Relaxed point defects in TlCl (I41/amd)

Each is one defect in a periodic cell, named by the atoms that it adds and removes. Nearby atoms may have rearranged, and its site needn't be the most stable one. Unless it was free, the lattice is the bulk crystal's, which may come from another functional.

Tl in place of one Cl atom (Cl23Tl25, charge -5, atomic moments summing to 0.3 μB), loosely relaxed in r2SCAN+rVV10:
48
Lattice="4.4352 -8.8704 0 -2.2176 2.2176 12.0881 -8.8704 -8.8704 0" pbc="T T T"
Tl 0.063 -12.146 1.142
Tl -4.297 -7.824 1.234
Tl -0.167 -7.823 1.154
Cl -1.909 -14.454 1.536
Tl -4.471 -12.537 1.5
Tl -0.018 -3.121 1.475
Cl -6.389 -10.088 1.594
Cl 2.064 -9.854 1.57
Cl 1.85 -5.54 1.568
Cl -2.262 -10.194 1.676
Cl -2.188 -5.448 1.658
Tl -4.363 -16.558 1.798
Cl -4.356 -3.3 3.977
Cl -0.279 -7.721 4.121
Cl -4.21 -8.056 4.19
Cl -0.349 -3.161 4.422
Cl -4.219 -12.384 4.479
Tl -6.851 -9.916 4.638
Tl 2.097 -5.702 4.607
Tl -2.298 -0.776 4.637
Tl -2.074 -10.214 4.696
Tl -8.866 -7.626 4.688
Tl -6.38 -5.934 4.705
Tl -2.391 -5.508 4.661
Tl -4.451 -14.349 7.21
Tl -4.549 -10.161 7.151
Tl 0.025 -5.297 7.268
Tl 0.13 -9.827 7.379
Tl -9.013 -9.713 7.427
Tl -4.457 -5.544 7.444
Cl -2.212 -7.763 7.542
Cl -2.035 -12.147 7.694
Cl -6.801 -12.03 7.805
Cl -2.314 -3.263 7.797
Cl -6.524 -7.8 7.918
Cl 2.104 -7.5 8.003
Cl -4.364 -10.099 10.259
Cl -8.629 -5.708 10.424
Cl -0.191 -5.479 10.362
Cl -4.486 -1.066 10.392
Tl -2.258 -7.797 10.518
Cl -4.426 -5.534 10.523
Cl -8.796 -9.986 10.58
Tl -6.662 -3.36 10.672
Tl -2.189 -3.137 10.808
Tl -6.577 -8.023 10.885
Tl -6.561 -12.61 11.024
Tl -2.219 1.451 11.168
